Relaxed structures: P21/c LaTaO4(001) on Fd-3m Si(110)

1 cell of LaTaO4(001) on 2 of Si(110), with [010] along [001]; the film is strained by +0.8% and −2.3% in the plane and +1.4% along its normal. The learned potential PET-MAD placed the film on the substrate, for up to three pairs of terminations. DFT then relaxed up to 6 Å on each side of the interface, with the rest of the substrate held and the rest of the film rigid, and the same atoms of each slab alone.

The interface (4 H, 10 La, 40 O, 48 Si and 10 Ta atoms), relaxed in r2SCAN+rVV10:
112
Lattice="0 5.431 0 -7.6806 0 0 0 0 56" pbc="T T F"
H -7.673 2.223 6.806
H -3.832 2.223 6.806
H -5.749 4.58 6.806
H -1.909 4.58 6.806
Si -5.753 0.02 8.022
Si -1.913 0.02 8.022
Si -7.672 1.355 8.023
Si -3.832 1.355 8.023
Si -7.675 2.723 9.922
Si -3.835 2.723 9.922
Si -5.754 4.077 9.921
Si -1.914 4.077 9.921
Si -5.758 0.004 11.836
Si -1.918 0.004 11.836
Si -7.677 1.359 11.835
Si -3.836 1.359 11.835
Si -3.84 2.716 13.749
Si 0 2.716 13.749
Si -5.76 4.073 13.749
Si -1.92 4.073 13.749
Si -5.76 0 15.67
Si -1.92 0 15.67
Si -3.84 1.358 15.67
Si 0 1.358 15.67
Si -3.84 2.716 17.59
Si 0 2.716 17.59
Si -5.76 4.073 17.59
Si -1.92 4.073 17.59
Si -5.76 0 19.51
Si -1.92 0 19.51
Si -3.84 1.358 19.51
Si 0 1.358 19.51
Si -3.84 2.716 21.43
Si 0 2.716 21.43
Si -5.76 4.073 21.43
Si -1.92 4.073 21.43
Si -5.76 0 23.35
Si -1.92 0 23.35
Si -3.84 1.358 23.35
Si 0 1.358 23.35
Si -3.841 2.724 25.279
Si -0.002 2.703 25.305
Si -1.911 4.047 25.257
Si -5.773 4.097 25.289
Si -5.789 0.154 27.127
Si -3.762 1.282 27.167
Si -1.902 5.321 27.214
Si -0.093 1.381 27.287
Si -5.742 3.8 28.538
Si -3.741 2.845 28.838
Si -0.061 2.797 29.183
Si -1.937 4.241 29.315
O -7.39 2.276 30.722
La -6.264 5.302 31.174
O -3.858 1.128 31.274
O -4.349 4.069 31.756
Ta -2.779 5.167 31.86
O -0.996 0.531 32.16
O -1.952 3.325 32.517
Ta -0.355 2.34 32.748
O -6.306 1.193 33.026
O -6.828 3.81 32.99
La -4.367 2.414 33.39
O -3.116 0.245 33.797
O -0.643 2.046 34.638
La -7.062 5.266 34.943
O -4.702 3.873 35.256
O -5.073 1.034 35.515
Ta -3.484 5.291 35.692
O -1.808 4.289 35.821
O -2.728 1.559 36.458
Ta -1.067 2.577 36.612
O -7.141 3.764 36.793
O -7.528 1.165 37.003
La -5.159 2.565 37.311
O -3.888 4.75 37.665
O -1.426 2.919 38.495
La -0.157 5.099 38.845
O -5.475 1.069 39.151
O -5.854 3.899 39.359
Ta -4.25 5.092 39.542
O -2.591 0.678 39.703
O -3.527 3.379 40.331
Ta -1.863 2.39 40.488
O -0.257 1.192 40.67
O -0.61 3.787 40.884
La -5.949 2.369 41.19
O -4.655 0.212 41.541
O -2.223 2.027 42.367
La -0.931 5.3 42.715
O -6.247 3.875 43.028
O -6.623 1.038 43.236
Ta -5.009 5.281 43.419
O -3.345 4.289 43.576
O -4.282 1.612 44.179
Ta -2.596 2.562 44.248
O -1.005 3.733 44.525
O -1.458 1.133 44.759
La -6.619 2.608 45.07
O -5.447 4.764 45.366
O -2.997 3.034 46.188
La -1.592 5.108 46.663
O -7.054 1.066 46.881
O -7.327 3.83 47.134
O -4.109 0.664 47.377
Ta -5.773 5.121 47.472
Ta -3.288 2.471 47.942
O -5.018 3.286 48.26
O -1.819 1.254 48.396
O -2.154 3.751 48.662
La -7.483 2.301 48.851
O -6.303 0.244 49.171

The strained slab of P21/c LaTaO4(001) alone (10 La, 40 O and 10 Ta atoms), relaxed in r2SCAN+rVV10:
60
Lattice="0 5.431 0 -7.6806 0 0 0 0 32" pbc="T T F"
O -7.481 2.973 6.844
La -6.265 4.994 7.171
O -3.947 1.007 7.362
O -4.262 3.943 7.605
O -1.071 0.569 7.761
Ta -2.793 5.167 8.076
Ta -0.315 2.396 8.545
O -1.982 3.372 8.65
O -6.451 1.102 8.881
O -6.71 3.753 9.15
La -4.494 2.372 9.351
O -3.083 0.302 9.828
O -0.649 2.038 10.645
La -7.167 5.308 10.944
O -4.621 3.815 11.253
O -5.092 0.991 11.484
Ta -3.5 5.26 11.77
O -1.806 4.323 11.852
O -2.733 1.544 12.445
Ta -1.072 2.561 12.599
O -7.146 3.749 12.78
O -7.533 1.149 12.991
La -5.165 2.549 13.298
O -3.893 4.734 13.652
O -1.431 2.904 14.483
La -0.162 5.083 14.832
O -5.481 1.054 15.139
O -5.86 3.883 15.346
Ta -4.255 5.077 15.53
O -2.596 0.662 15.69
O -3.532 3.364 16.319
Ta -1.868 2.375 16.475
O -0.262 1.176 16.657
O -0.616 3.771 16.871
La -5.954 2.353 17.178
O -4.661 0.197 17.528
O -2.228 2.011 18.354
La -0.936 5.285 18.703
O -6.253 3.859 19.015
O -6.628 1.023 19.223
Ta -5.014 5.265 19.406
O -3.35 4.274 19.564
O -4.287 1.596 20.166
Ta -2.602 2.547 20.236
O -1.01 3.718 20.512
O -1.463 1.117 20.746
La -6.624 2.592 21.057
O -5.452 4.749 21.353
O -3.002 3.019 22.175
La -1.597 5.093 22.651
O -7.059 1.05 22.868
O -7.332 3.814 23.122
O -4.114 0.649 23.364
Ta -5.778 5.106 23.459
Ta -3.293 2.456 23.929
O -5.023 3.271 24.247
O -1.824 1.239 24.383
O -2.159 3.736 24.649
La -7.488 2.285 24.839
O -6.308 0.229 25.158
